Relaxed crystal structures

NaZr2VF11 (C2/m), relaxed in r2SCAN+U:
{"group": "C2/m", "cell": {"a": 9.187, "b": 6.764, "c": 7.808, "beta": 116.3}, "sites": [["Na", "2a", 0, 0, 0], ["Zr", "4i", 0.4965, 0, 0.7661], ["V", "2c", 0, 0, 0.5], ["F", "2d", 0, 0.5, 0.5], ["F", "4g", 0, 0.329, 0], ["F", "4i", 0.2511, 0, 0.6481], ["F", "4i", 0.2659, 0, 0.1073], ["F", "8j", 0.0127, 0.2064, 0.3078]]}

KCuVF7 (C2/c), relaxed in r2SCAN+U:
{"group": "I2/a", "cell": {"a": 10.387, "b": 8.102, "c": 7.227, "beta": 92.75}, "sites": [["K", "4a", 0, 0, 0], ["Cu", "4d", 0.25, 0.25, 0.25], ["V", "4b", 0, 0.5, 0], ["F", "4e", 0.25, 0.1689, 0], ["F", "8f", 0.4197, 0.6876, -0.0569], ["F", "8f", 0.3781, 0.4512, 0.1752], ["F", "8f", 0.0988, 0.3881, 0.191]]}

KAgVF7 (Imma), relaxed in r2SCAN+U:
{"group": "Imma", "cell": {"a": 7.536, "b": 10.568, "c": 8.806}, "sites": [["K", "4a", 0, 0, 0], ["Ag", "4c", 0.25, 0.25, 0.25], ["V", "4b", 0, 0, 0.5], ["F", "4e", 0, 0.25, 0.1331], ["F", "8h", 0, 0.013, 0.7031], ["F", "16j", 0.17, 0.1178, 0.4865]]}

KPdVF7 (C2/c), relaxed in r2SCAN+U:
{"group": "I2/a", "cell": {"a": 10.699, "b": 8.242, "c": 7.635, "beta": 90.28}, "sites": [["K", "4a", 0, 0, 0], ["Pd", "4d", 0.25, 0.25, 0.25], ["V", "4b", 0, 0.5, 0], ["F", "4e", 0.25, 0.135, 0], ["F", "8f", 0.4248, 0.6914, -0.0103], ["F", "8f", 0.3885, 0.4313, 0.1767], ["F", "8f", 0.1021, 0.4214, 0.184]]}

CsPdVF6 (Imma), relaxed in r2SCAN+U:
{"group": "Imma", "cell": {"a": 7.494, "b": 7.68, "c": 10.433}, "sites": [["Cs", "4e", 0, 0.25, 0.6381], ["Pd", "4c", 0.25, 0.25, 0.25], ["V", "4a", 0, 0, 0], ["F", "4e", 0, 0.25, 0.3506], ["F", "4e", 0, 0.25, 0.9584], ["F", "16j", 0.18, 0.027, 0.1273]]}

CsCuVF6 (C2/c), relaxed in r2SCAN+U:
{"group": "I2/a", "cell": {"a": 7.062, "b": 10.551, "c": 7.548, "beta": 90.99}, "sites": [["Cs", "4e", 0.25, 0.6295, 0], ["Cu", "4a", 0, 0, 0], ["V", "4d", 0.25, 0.25, 0.25], ["F", "4e", 0.25, 0.9349, 0], ["F", "4e", 0.25, 0.3125, 0], ["F", "8f", 0.0628, 0.1227, 0.1975], ["F", "8f", 0.0503, 0.1346, 0.7942]]}

AgVF7 (Imma), relaxed in r2SCAN+U:
{"group": "Imma", "cell": {"a": 7.615, "b": 11.422, "c": 6.477}, "sites": [["Ag", "4c", 0.25, 0.25, 0.25], ["V", "4b", 0, 0, 0.5], ["F", "4e", 0, 0.25, 0.1465], ["F", "8h", 0, 0.0054, 0.7694], ["F", "16j", 0.1674, 0.1119, 0.4923]]}
